Relaxed point defects in MoWS4 (P-6m2)

Each is one defect in a periodic cell, named by the atoms that it adds and removes. Nearby atoms may have rearranged, and its site needn't be the most stable one. Unless it was free, the lattice is the bulk crystal's, which may come from another functional.

One interstitial H atom (HMo9S36W9, charge -1), loosely relaxed in r2SCAN+rVV10:
55
Lattice="9.5142 0 0 4.7571 8.2396 0 0 0 12.4629" pbc="T T T"
Mo 9.514 1.847 0.001
Mo 6.318 7.345 0.044
Mo 9.504 7.337 0.009
Mo 12.7 7.341 0.042
S 4.761 0.943 1.543
S 3.208 3.705 1.525
S 6.304 3.697 1.522
S 1.602 0.965 1.553
S 7.926 0.953 1.565
S 9.514 3.675 1.554
S 7.934 6.408 1.562
S 11.087 6.408 1.559
S 4.748 6.605 1.749
H 4.722 7.748 2.603
S 3.177 1.83 4.686
S 6.347 1.831 4.686
S 9.519 1.826 4.686
S 4.762 4.576 4.688
S 7.933 4.576 4.687
S 11.105 4.575 4.685
S 6.353 7.323 4.693
S 9.518 7.321 4.688
S 12.682 7.32 4.695
W 1.594 0.919 6.248
W 4.767 0.916 6.246
W 7.936 0.918 6.248
W 3.181 3.665 6.247
W 6.351 3.664 6.248
W 9.523 3.662 6.246
W 4.765 6.411 6.248
W 7.939 6.409 6.252
W 11.104 6.407 6.252
S 3.178 1.829 7.807
S 6.347 1.829 7.807
S 9.518 1.829 7.808
S 4.762 4.577 7.809
S 7.935 4.574 7.807
S 11.104 4.573 7.807
S 6.347 7.322 7.809
S 9.518 7.324 7.812
S 12.689 7.321 7.809
S 1.581 0.912 10.913
S 4.761 0.914 10.898
S 7.938 0.909 10.915
S 3.144 3.663 10.869
S 6.367 3.652 10.872
S 9.513 3.673 10.901
S 4.759 6.441 10.925
S 7.921 6.419 10.927
S 11.097 6.421 10.925
Mo 3.174 1.849 12.443
Mo 6.345 1.842 12.439
Mo 4.76 4.559 12.351
Mo 7.922 4.57 12.461
Mo 11.094 4.572 12.459

One interstitial H atom (HMo9S36W9, atomic moments summing to 0.8 μB), loosely relaxed in r2SCAN+rVV10:
55
Lattice="9.5142 0 0 4.7571 8.2396 0 0 0 12.4629" pbc="T T T"
Mo 3.17 1.826 0.011
Mo 9.509 1.826 0.01
S 3.184 3.669 1.54
S 6.346 3.656 1.538
S 9.511 3.667 1.546
S 4.773 6.401 1.525
S 7.921 6.396 1.529
S 11.102 6.393 1.545
S 4.765 0.897 1.551
S 7.922 0.896 1.55
S 1.582 1.011 1.651
H 1.575 1.997 2.631
S 3.172 1.835 4.69
S 6.338 1.833 4.68
S 9.503 1.834 4.69
S 4.752 4.581 4.679
S 7.923 4.581 4.679
S 11.095 4.579 4.68
S 6.338 7.327 4.68
S 9.509 7.326 4.678
S 12.68 7.326 4.678
W 1.585 0.922 6.242
W 4.76 0.919 6.242
W 7.924 0.919 6.243
W 3.171 3.671 6.241
W 6.342 3.668 6.238
W 9.513 3.671 6.241
W 4.756 6.416 6.238
W 7.928 6.416 6.238
W 11.099 6.414 6.238
S 3.168 1.833 7.8
S 6.338 1.834 7.801
S 9.508 1.833 7.8
S 4.754 4.581 7.798
S 7.923 4.58 7.798
S 11.095 4.58 7.8
S 6.338 7.326 7.799
S 9.511 7.324 7.799
S 12.68 7.324 7.799
S 1.588 0.905 10.924
S 4.755 0.904 10.91
S 7.931 0.903 10.908
S 3.17 3.64 10.896
S 6.347 3.641 10.892
S 9.52 3.639 10.897
S 4.741 6.384 10.872
S 7.949 6.378 10.872
S 11.101 6.397 10.898
Mo 4.756 4.561 12.441
Mo 7.931 4.558 12.439
Mo 11.099 4.562 12.45
Mo 6.345 7.265 12.387
Mo 6.34 1.814 12.459
Mo 9.512 7.306 12.455
Mo 12.683 7.306 12.454
